Relaxed point defects in MoTi7N8 (R-3m)

Each is one defect in a periodic cell, named by the atoms that it adds and removes. Nearby atoms may have rearranged, and its site needn't be the most stable one. Unless it was free, the lattice is the bulk crystal's, which may come from another functional.

One N vacancy (Mo9N71Ti63), relaxed in r2SCAN:
143
Lattice="-1.4945 -0.8629 -19.7317 -2.989 -6.9029 19.7317 -10.4616 -6.04 39.4633" pbc="T T T"
N -1.501 -0.867 -16.015
N -2.986 -1.724 -13.536
Ti -1.499 -0.866 -12.319
Ti -2.988 -1.725 -9.861
N -2.991 -3.451 -8.634
N -1.494 -0.862 -8.633
Ti -4.494 -2.594 -7.404
N -2.985 -1.724 -6.185
Ti -2.982 -3.441 -4.963
Ti -1.497 -0.864 -4.9
N -4.482 -2.587 -3.716
Ti -4.476 -4.358 -2.542
Ti -3.015 -1.741 -2.455
N -2.949 -3.53 -1.315
N -5.826 -3.364 -1.306
N -4.501 -6.005 -1.24
Mo -1.546 -2.465 -0.074
Mo -4.226 -2.44 -0.068
Mo -0.14 -0.081 -0.111
Mo -6.062 -4.989 0.016
N -4.41 -4.29 1.218
N -2.933 -1.693 1.378
Ti -6.015 -3.473 2.374
Ti -4.484 -6.023 2.522
Ti -1.454 -0.839 2.486
Ti -3.02 -3.476 2.558
N -5.978 -5.171 3.704
N -2.986 -5.183 3.721
N -4.501 -2.599 3.713
N -1.495 -2.587 3.734
Ti -7.456 -4.305 4.942
Ti -5.976 -6.91 4.968
Ti -4.502 -4.299 4.955
Ti -2.957 -1.707 4.95
N -7.476 -6.04 6.183
N -4.481 -6.037 6.18
N -5.984 -3.455 6.193
N -2.995 -3.453 6.183
Ti -5.982 -5.176 7.411
Ti -2.988 -5.187 7.415
Ti -4.487 -2.59 7.405
Ti -1.504 -2.588 7.413
N -5.981 -6.901 8.639
N -7.472 -4.314 8.64
N -4.486 -4.315 8.64
N -2.992 -1.727 8.642
Ti -7.474 -6.039 9.869
Ti -4.48 -6.044 9.869
Ti -5.982 -3.454 9.873
Ti -2.984 -3.452 9.865
N -7.473 -7.768 11.097
N -8.969 -5.178 11.097
N -5.979 -5.178 11.097
N -2.991 -5.177 11.099
N -4.483 -2.588 11.092
Ti -8.967 -6.904 12.323
Ti -5.976 -6.906 12.322
Ti -7.475 -4.316 12.329
Ti -4.494 -4.31 12.33
N -7.47 -6.036 13.553
N -4.485 -6.049 13.557
N -2.99 -3.455 13.553
N -5.973 -3.449 13.552
Ti -7.46 -7.765 14.769
Ti -8.993 -5.192 14.773
Ti -5.97 -5.152 14.783
Ti -2.994 -5.182 14.772
Ti -4.474 -2.583 14.764
N -8.971 -6.9 16.003
N -5.976 -6.901 16.008
N -7.46 -4.307 16.019
N -4.488 -4.317 16.034
Ti -9.001 -8.6 17.189
Ti -10.528 -6.078 17.232
Ti -7.42 -6.047 17.173
Ti -4.491 -6.068 17.278
Ti -5.934 -3.426 17.344
N -8.982 -5.186 18.311
N -7.521 -7.692 18.416
N -10.44 -7.799 18.491
N -6.017 -5.189 18.495
Mo -10.34 -9.658 19.748
Mo -5.896 -7.01 19.658
Mo -8.981 -6.72 19.77
Mo -7.673 -4.43 19.781
N -8.909 -8.577 20.95
N -10.565 -6.1 21.028
N -7.398 -6.102 21.034
N -4.496 -6.002 20.969
N -6.124 -3.535 21.044
Ti -8.969 -5.178 22.14
Ti -10.447 -7.775 22.253
Ti -7.51 -7.78 22.29
Ti -5.974 -5.208 22.291
N -10.456 -9.494 23.436
N -8.971 -6.897 23.453
N -5.977 -6.904 23.466
N -7.485 -4.321 23.455
Ti -8.963 -8.653 24.687
Ti -11.961 -8.623 24.699
Ti -10.464 -6.041 24.655
Ti -7.488 -6.039 24.695
N -11.958 -10.357 25.915
N -10.458 -7.765 25.912
N -7.477 -7.77 25.914
N -8.971 -5.179 25.921
Ti -10.463 -9.495 27.142
Ti -8.976 -6.897 27.147
Ti -5.983 -6.911 27.145
Ti -7.471 -4.313 27.151
N -11.956 -8.632 28.37
N -8.969 -8.631 28.371
N -10.467 -6.043 28.372
N -7.472 -6.041 28.37
Ti -11.956 -10.356 29.601
Ti -10.463 -7.761 29.601
Ti -7.471 -7.761 29.596
Ti -8.968 -5.178 29.592
N -10.463 -9.492 30.829
N -8.968 -6.905 30.83
Ti -13.452 -11.217 32.055
Ti -11.958 -8.626 32.054
Ti -8.968 -8.64 32.061
Ti -10.46 -6.039 32.058
N -11.951 -10.354 33.284
N -10.47 -7.762 33.288
N -7.476 -7.764 33.285
N -8.973 -5.181 33.277
Ti -10.436 -9.497 34.514
Ti -8.974 -6.904 34.504
N -13.45 -11.222 35.734
N -11.953 -8.628 35.739
N -10.463 -6.041 35.748
N -8.972 -8.631 35.766
Ti -11.936 -10.305 36.904
Ti -10.49 -7.759 37.01
N -10.491 -9.519 38.227
Mo -13.299 -11.32 39.501
N -10.435 -7.795 40.7
N -11.972 -10.259 40.766
Ti -10.486 -9.473 42.022
Ti -11.963 -10.368 44.426
N -11.957 -10.354 48.101
